Relaxed structures from a DFT study of interstitial H at the coincidence interface of Al3Sc(111) with Ti(0001)

They can include metastable forms and reference structures, such as a clean host or a free molecule. Learned potentials proposed many of the starting structures, and made any amorphous part.

A slab (Al54HSc18Ti48, net moment 12.1 μB), relaxed in r2SCAN with the first 24 atoms held:
121
Lattice="8.6688 5.0049 0 -8.6688 5.0049 0 0 0 34.34" pbc="T T F"
Ti -2.883 1.686 13.433
Ti -0.016 1.686 13.433
Ti 2.897 1.686 13.433
Ti -1.449 4.169 13.433
Ti 4.33 4.169 13.433
Ti -2.906 6.691 13.433
Ti 0.007 6.691 13.433
Ti 2.873 6.691 13.433
Ti 1.44 9.174 13.433
Ti -4.339 4.182 13.634
Ti 1.44 4.182 13.634
Ti 7.22 4.182 13.634
Al -1.449 0.899 15.823
Al -2.848 3.321 15.823
Al -0.051 3.321 15.823
Al 2.932 3.321 15.823
Al 5.728 3.321 15.823
Al -4.339 5.904 15.823
Al 1.44 5.904 15.823
Al 0.042 8.326 15.823
Al 2.839 8.326 15.823
Sc 1.44 0.845 15.938
Sc -1.449 5.85 15.938
Sc 4.33 5.85 15.938
H 1.441 0.844 5.398
Ti 0.017 0.021 6.486
Ti -4.344 2.522 6.534
Ti -1.457 2.517 6.505
Ti 1.441 2.489 6.487
Ti 4.339 2.516 6.504
Ti -5.804 5.026 6.487
Ti -2.905 5.016 6.534
Ti 0.001 5.003 6.535
Ti 2.88 5.004 6.535
Ti 5.787 5.016 6.535
Ti -1.443 7.527 6.534
Ti 1.441 7.508 6.504
Ti -2.897 1.686 8.732
Ti -0.004 1.679 8.713
Ti 2.886 1.679 8.714
Ti -7.228 4.18 8.715
Ti -1.457 4.18 8.732
Ti 4.338 4.179 8.732
Ti -2.891 6.691 8.731
Ti 0 6.678 8.731
Ti 2.881 6.678 8.731
Ti -4.352 4.189 8.768
Ti 1.44 4.167 8.768
Ti 7.233 4.189 8.768
Ti -1.447 2.511 11.131
Ti 4.33 2.511 11.131
Ti 1.441 7.518 11.131
Ti -4.339 2.548 11.217
Ti 1.441 2.546 11.212
Ti -5.754 4.997 11.212
Ti -2.925 4.996 11.217
Ti 0.027 4.996 11.217
Ti 2.856 4.995 11.217
Ti 5.807 4.996 11.217
Ti 8.636 4.997 11.211
Ti -1.447 7.553 11.217
Al -2.879 1.693 18.222
Al -0.022 1.692 18.223
Al 2.901 1.693 18.222
Al -1.452 4.162 18.221
Sc 1.438 4.185 18.25
Al 4.328 4.162 18.221
Sc 7.218 4.184 18.25
Al -2.912 6.697 18.224
Al 0.011 6.698 18.222
Al 2.867 6.697 18.224
Al 1.439 9.167 18.221
Sc -4.341 4.184 18.25
Al -0.012 0.016 20.619
Al -4.343 2.525 20.619
Sc -1.453 2.52 20.589
Al 1.437 2.525 20.619
Sc 4.326 2.52 20.589
Al -5.785 5.021 20.619
Al -2.901 5.021 20.619
Al -0.006 5.021 20.619
Al 2.878 5.021 20.619
Al 5.773 5.021 20.619
Al -1.453 7.53 20.619
Sc 1.436 7.525 20.589
Al -1.455 0.855 22.98
Sc 1.434 0.856 22.981
Al -5.789 3.358 22.979
Al -2.899 3.357 22.98
Al -0.01 3.358 22.979
Al 2.88 3.358 22.98
Al 5.769 3.358 22.979
Al -4.345 5.859 22.98
Sc -1.456 5.861 22.981
Al 1.434 5.86 22.98
Sc 4.324 5.861 22.982
Al -0.01 8.363 22.98
Sc -4.348 4.196 25.323
Sc 1.431 4.196 25.323
Sc 7.21 4.196 25.323
Al 0.011 1.679 25.378
Al 2.851 1.678 25.379
Al -7.237 4.227 25.376
Al -1.458 4.227 25.376
Al 4.321 4.227 25.376
Al -2.879 6.684 25.378
Al -0.038 6.683 25.379
Al 2.9 6.684 25.379
Al 5.741 6.683 25.38
Sc -1.46 2.534 27.663
Sc 4.318 2.534 27.661
Sc 1.429 7.539 27.662
Al 0.011 0.046 27.833
Al 1.429 2.503 27.834
Al -5.823 5.052 27.83
Al -2.878 5.052 27.834
Al -0.044 5.052 27.829
Al 2.901 5.052 27.835
Al 5.735 5.052 27.83
Al -1.461 7.508 27.835
Al 4.319 7.509 27.835

A slab (Al54HSc18Ti48, net moment 13 μB), relaxed in r2SCAN with the first 24 atoms held:
121
Lattice="8.6688 5.0049 0 -8.6688 5.0049 0 0 0 34.34" pbc="T T F"
Ti -2.883 1.686 13.433
Ti -0.016 1.686 13.433
Ti 2.897 1.686 13.433
Ti -1.449 4.169 13.433
Ti 4.33 4.169 13.433
Ti -2.906 6.691 13.433
Ti 0.007 6.691 13.433
Ti 2.873 6.691 13.433
Ti 1.44 9.174 13.433
Ti -4.339 4.182 13.634
Ti 1.44 4.182 13.634
Ti 7.22 4.182 13.634
Al -1.449 0.899 15.823
Al -2.848 3.321 15.823
Al -0.051 3.321 15.823
Al 2.932 3.321 15.823
Al 5.728 3.321 15.823
Al -4.339 5.904 15.823
Al 1.44 5.904 15.823
Al 0.042 8.326 15.823
Al 2.839 8.326 15.823
Sc 1.44 0.845 15.938
Sc -1.449 5.85 15.938
Sc 4.33 5.85 15.938
Ti -0.008 0.008 6.524
Ti -4.338 2.519 6.524
Ti -1.448 2.514 6.496
Ti 1.441 2.519 6.524
Ti 4.331 2.514 6.496
Ti -5.779 5.014 6.525
Ti -2.897 5.013 6.524
Ti 0.001 5.014 6.524
Ti 2.882 5.013 6.524
Ti 5.78 5.014 6.525
Ti -1.448 7.524 6.523
Ti 1.441 7.519 6.496
Ti -2.892 1.682 8.725
Ti -0.005 1.681 8.724
Ti 2.888 1.682 8.725
Ti -7.228 4.18 8.726
Ti -1.449 4.18 8.726
Ti 4.331 4.18 8.725
Ti -2.895 6.686 8.724
Ti -0.002 6.687 8.725
Ti 2.884 6.686 8.725
Ti -4.338 4.183 8.77
Ti 1.441 4.183 8.77
Ti 7.22 4.183 8.77
Ti -1.448 2.512 11.129
Ti 4.331 2.512 11.129
Ti 1.441 7.517 11.129
Ti -4.338 2.549 11.215
Ti 1.442 2.549 11.215
Ti -5.752 4.997 11.215
Ti -2.924 4.997 11.215
Ti 0.027 4.997 11.215
Ti 2.855 4.997 11.215
Ti 5.807 4.997 11.215
Ti 8.634 4.997 11.215
Ti -1.448 7.553 11.215
Al -2.877 1.691 18.222
Al -0.022 1.69 18.223
Al 2.902 1.691 18.222
Sc -4.339 4.182 18.249
Al -1.45 4.163 18.224
Sc 1.44 4.182 18.249
Al 4.33 4.161 18.221
Sc 7.219 4.183 18.25
Al -2.911 6.695 18.223
Al 0.012 6.696 18.222
Al 2.868 6.695 18.223
Al 1.439 9.166 18.221
Al -0.01 0.012 20.62
Al -4.34 2.52 20.617
Sc -1.451 2.516 20.591
Al 1.439 2.52 20.617
Sc 4.328 2.516 20.587
Al -5.783 5.017 20.619
Al -2.899 5.018 20.621
Al -0.004 5.018 20.621
Al 2.88 5.017 20.62
Al 5.776 5.017 20.619
Al -1.451 7.524 20.618
Sc 1.439 7.521 20.588
Al -1.452 0.853 22.982
Sc 1.433 0.855 22.985
Al -5.786 3.356 22.974
Al -2.9 3.356 22.977
Al -0.003 3.357 22.976
Al 2.881 3.356 22.974
Al 5.773 3.354 22.971
Al -4.343 5.858 22.977
Sc -1.452 5.854 22.989
Al 1.438 5.858 22.977
Sc 4.33 5.86 22.986
Al -0.008 8.36 22.971
Al -7.224 4.207 25.345
Sc -4.344 4.197 25.313
Sc 1.434 4.198 25.312
Al 4.315 4.208 25.345
Sc 7.214 4.187 25.313
Al 0.016 1.675 25.4
Al 2.853 1.675 25.381
Al -1.455 4.206 25.39
Al -2.875 6.679 25.38
Al -0.034 6.679 25.379
Al 2.906 6.68 25.381
Al 5.744 6.68 25.4
Sc -1.457 2.508 27.705
Sc 4.327 2.546 27.654
Sc 1.429 7.551 27.654
Al -4.363 2.526 27.837
Al 1.453 2.526 27.837
Al -8.598 5.044 27.792
Al 5.686 5.045 27.789
Al -5.797 5.06 27.837
Al -2.875 5.06 27.843
Al -0.039 5.062 27.838
Al 2.883 5.059 27.846
Al -1.455 7.53 27.807
H 7.214 5.729 28.66

A slab (Al54HSc18Ti48, net moment 13.1 μB), relaxed in r2SCAN with the first 24 atoms held:
121
Lattice="8.6688 5.0049 0 -8.6688 5.0049 0 0 0 34.34" pbc="T T F"
Ti -2.883 1.686 13.433
Ti -0.016 1.686 13.433
Ti 2.897 1.686 13.433
Ti -1.449 4.169 13.433
Ti 4.33 4.169 13.433
Ti -2.906 6.691 13.433
Ti 0.007 6.691 13.433
Ti 2.873 6.691 13.433
Ti 1.44 9.174 13.433
Ti -4.339 4.182 13.634
Ti 1.44 4.182 13.634
Ti 7.22 4.182 13.634
Al -1.449 0.899 15.823
Al -2.848 3.321 15.823
Al -0.051 3.321 15.823
Al 2.932 3.321 15.823
Al 5.728 3.321 15.823
Al -4.339 5.904 15.823
Al 1.44 5.904 15.823
Al 0.042 8.326 15.823
Al 2.839 8.326 15.823
Sc 1.44 0.845 15.938
Sc -1.449 5.85 15.938
Sc 4.33 5.85 15.938
Ti -0.009 0.005 6.524
Ti -4.339 2.516 6.524
Ti -1.449 2.51 6.497
Ti 1.44 2.516 6.524
Ti 4.33 2.51 6.496
Ti -5.78 5.01 6.525
Ti -2.898 5.01 6.525
Ti -0.001 5.011 6.525
Ti 2.881 5.01 6.524
Ti 5.779 5.011 6.525
Ti -1.449 7.521 6.524
Ti 1.44 7.515 6.497
Ti -2.892 1.679 8.726
Ti -0.006 1.678 8.725
Ti 2.887 1.679 8.725
Ti -7.229 4.177 8.726
Ti -1.449 4.177 8.726
Ti 4.33 4.177 8.726
Ti -2.896 6.683 8.725
Ti -0.003 6.684 8.725
Ti 2.883 6.683 8.725
Ti -4.339 4.18 8.771
Ti 1.44 4.181 8.771
Ti 7.219 4.181 8.771
Ti -1.449 2.511 11.129
Ti 4.33 2.511 11.129
Ti 1.441 7.516 11.129
Ti -4.338 2.547 11.215
Ti 1.441 2.547 11.215
Ti -5.752 4.996 11.216
Ti -2.924 4.995 11.215
Ti 0.027 4.996 11.216
Ti 2.855 4.996 11.215
Ti 5.806 4.996 11.216
Ti 8.634 4.996 11.215
Ti -1.449 7.552 11.215
Al -2.876 1.692 18.221
Al -0.02 1.692 18.223
Al 2.903 1.693 18.222
Al -1.45 4.163 18.22
Al 4.33 4.163 18.221
Al -2.91 6.696 18.224
Al 0.013 6.698 18.221
Al 2.869 6.696 18.223
Al 1.441 9.167 18.221
Sc -4.339 4.184 18.25
Sc 1.44 4.184 18.25
Sc 7.22 4.184 18.252
Al -0.009 0.014 20.623
Al -4.339 2.524 20.617
Sc -1.45 2.519 20.587
Al 1.44 2.524 20.619
Sc 4.33 2.52 20.59
Al -5.781 5.021 20.619
Al -2.898 5.019 20.619
Al -0.002 5.02 20.618
Al 2.88 5.02 20.619
Al 5.776 5.021 20.618
Al -1.449 7.527 20.617
Sc 1.44 7.524 20.587
Al -1.452 0.858 22.983
Sc 1.442 0.857 22.982
Al -5.781 3.359 22.975
Al -2.893 3.356 22.98
Al -0.002 3.36 22.976
Al 2.884 3.36 22.98
Al 5.78 3.361 22.983
Al -4.337 5.857 22.98
Sc -1.45 5.859 22.976
Al 1.438 5.86 22.982
Sc 4.327 5.862 22.976
Al -0.003 8.359 22.982
Sc -4.339 4.203 25.332
Sc 1.445 4.193 25.334
Sc 7.223 4.199 25.334
Al 0.002 1.681 25.354
Al 2.849 1.672 25.365
Al -7.236 4.211 25.35
Al -1.448 4.226 25.372
Al 4.331 4.223 25.368
Al -2.872 6.688 25.372
Al -0.036 6.68 25.372
Al 2.909 6.687 25.375
Al 5.743 6.681 25.371
Sc -1.457 2.527 27.653
Sc 4.286 2.513 27.656
Sc 1.427 7.541 27.654
Al 0.022 0.051 27.819
Al 1.366 2.572 27.822
Al -5.787 4.959 27.821
Al -2.859 5.046 27.823
Al 5.737 5.041 27.831
Al -0.049 5.064 27.846
Al 2.91 5.067 27.824
Al -1.466 7.508 27.837
Al 4.332 7.493 27.851
H 2.745 1.625 28.635
